Relaxed crystal structures

Na2Fe5O8 (P1), relaxed in r2SCAN:
{"group": "P1", "cell": {"a": 5.513, "b": 6.907, "c": 5.294, "alpha": 89.87, "beta": 88.77, "gamma": 89.65}, "sites": [["Fe", "1a", 0.069, 0.127, 0.002], ["Fe", "1a", 0.8991, 0.8809, 0.5157], ["Fe", "1a", 0.5513, 0.3687, 0.0138], ["Fe", "1a", 0.3997, 0.6248, 0.5205], ["Fe", "1a", 0.4109, 0.107, 0.5041], ["Na", "1a", 0.9011, 0.3661, 0.5032], ["Na", "1a", 0.0527, 0.6418, 1.0072], ["O", "1a", 0.0799, 0.083, 0.3565], ["O", "1a", 0.9319, 0.9234, 0.8505], ["O", "1a", 0.4949, 0.3784, 0.3694], ["O", "1a", 0.4362, 0.5833, 0.856], ["O", "1a", 0.3834, 0.1676, 0.8627], ["O", "1a", 0.5694, 0.8605, 0.4413], ["O", "1a", 0.8812, 0.3464, 0.9523], ["O", "1a", 0.0755, 0.6569, 0.4445]]}

Na3Fe5O8 (P1), relaxed in r2SCAN:
{"group": "P1", "cell": {"a": 5.525, "b": 7.073, "c": 5.246, "alpha": 89.78, "beta": 84.21, "gamma": 89.44}, "sites": [["Fe", "1a", 0.069, 0.127, 0.002], ["Fe", "1a", 0.9023, 0.8799, 0.5353], ["Fe", "1a", 0.5567, 0.3729, 0.0479], ["Fe", "1a", 0.3965, 0.63, 0.5451], ["Fe", "1a", 0.3745, 0.1235, 0.5492], ["Na", "1a", 0.8931, 0.3768, 0.5104], ["Na", "1a", 0.058, 0.627, 1.0117], ["Na", "1a", 0.5443, 0.8741, 1.0434], ["O", "1a", 0.0798, 0.0849, 0.3734], ["O", "1a", 0.9344, 0.9119, 0.883], ["O", "1a", 0.4807, 0.3669, 0.4071], ["O", "1a", 0.4676, 0.5881, 0.8863], ["O", "1a", 0.4113, 0.1612, 0.9099], ["O", "1a", 0.5639, 0.8863, 0.4862], ["O", "1a", 0.8901, 0.3438, 0.969], ["O", "1a", 0.0788, 0.664, 0.4393]]}

CoFe2O4 (R3m), relaxed in r2SCAN:
{"group": "R3m", "cell": {"a": 5.935, "c": 14.299}, "sites": [["Co", "3a", 0, 0, 0], ["Co", "3a", 0, 0, 0.3761], ["Fe", "3a", 0, 0, 0.6221], ["Fe", "9b", 0.1684, 0.8316, 0.8318], ["O", "3a", 0, 0, 0.2418], ["O", "3a", 0, 0, 0.7546], ["O", "9b", 0.1573, 0.8427, 0.0862], ["O", "9b", 0.1734, 0.8266, 0.5794]]}

Co2Mn3O8 (R-3m), relaxed in r2SCAN:
{"group": "R-3m", "cell": {"a": 5.733, "c": 13.991}, "sites": [["Co", "6c", 0, 0, 0.3826], ["Mn", "9d", 0.5, 0, 0.5], ["O", "6c", 0, 0, 0.242], ["O", "18h", 0.1553, 0.8447, 0.0961]]}

Co3Fe3O8 (C2/m), relaxed in r2SCAN:
{"group": "I2/m", "cell": {"a": 5.826, "b": 5.779, "c": 8.363, "beta": 88.1}, "sites": [["Fe", "4i", 0.7587, 0, 0.632], ["Fe", "2a", 0, 0, 0], ["Co", "2d", 0.5, 0, 0], ["Co", "4f", 0.25, 0.25, 0.75], ["O", "8j", 0.7412, 0.2316, 0.0011], ["O", "4i", 0.0116, 0, 0.759], ["O", "4i", 0.4941, 0, 0.7701]]}

Co3Fe3O8 (Cm), relaxed in r2SCAN:
{"group": "Im", "cell": {"a": 5.923, "b": 5.85, "c": 8.188, "beta": 89.72}, "sites": [["Fe", "2a", 0.25, 0, 0.875], ["Co", "2a", 0.763, 0, 0.1269], ["Co", "2a", 0.0108, 0, 0.5016], ["Co", "2a", 0.5102, 0, 0.5021], ["Fe", "4b", 0.2578, 0.2471, 0.2539], ["O", "2a", 0.4972, 0, 0.2659], ["O", "2a", 0.0296, 0, 0.2583], ["O", "2a", 0.9928, 0, 0.7477], ["O", "2a", 0.5204, 0, 0.7434], ["O", "4b", 0.2482, 0.2667, 0.0073], ["O", "4b", 0.7759, 0.2732, 0.9964]]}
